Fr2NbSeICl4 (I4mm)

Fr2NbSeICl4 was derived from Fr2NbSeBr5 (I4mm; itself a constructed crystal) by replacing Br by Cl, then replacing 20% of the Cl by I in an ordered pattern.

Method
r2SCAN: meta-GGA DFT, gave the structure
HSE06: hybrid DFT, at the r2SCAN geometry
PBEsol: plane-wave DFT, relaxed for itself

Computing times, on virtual CPUs of a shared Intel Xeon server
Method | k-points | One run
r2SCAN | 5×5×5 | 2.5 min on 1 CPU
PBEsol | 5×5×5 | 79 s on 1 CPU
HSE06 | 3×3×3 | 81 s on 2 CPUs
One run is the wall time to compute the 9-atom cell from scratch, at fixed geometry with those k-points, plus any analysis of its bands, orbitals and charges, which differs between methods.

Spin-orbit coupling is left out of the properties listed below, though the crystal holds I. The formation energy's elemental references include the I2 molecule.

Structure
data_Fr2NbSeICl4
_symmetry_space_group_name_H-M 'I4mm'
_symmetry_Int_Tables_number 107
_cell_length_a 7.838
_cell_length_b 7.838
_cell_length_c 10.628
_cell_angle_alpha 90
_cell_angle_beta 90
_cell_angle_gamma 90
loop_
_atom_site_label
_atom_site_fract_x
_atom_site_fract_y
_atom_site_fract_z
Se1 0 0 0.9995
I1 0 0 0.513
Cl1 0.2156 0.2156 0.248
Nb1 0 0 0.218
Fr1 0 0.5 0.4951

Nb has 4 Cl at 2.41, 1 I at 3.14 and 1 Se at 2.32 Å.

Stability
At 0 K, r2SCAN finds no imaginary vibration at the zone centre, though PBEsol finds a vibration that is very soft or unstable.

Properties
Property | Method and value
Band gap (eV) | r2SCAN gives 1.36, HSE06 gives 2.12, PBEsol gives 1.08
Formation energy (eV/atom) | r2SCAN gives −1.707, PBEsol gives −1.488
Volume per atom (Å³) | r2SCAN gives 36.27, PBEsol gives 34.22
Mean static permittivity | r2SCAN gives 6.7
Bulk modulus (GPa) | PBEsol gives 10
Harmonic-mean electron mass (m_e) | r2SCAN gives 2.693

In r2SCAN the gap is indirect; the valence edge is mainly I p; the conduction edge is mainly Nb d.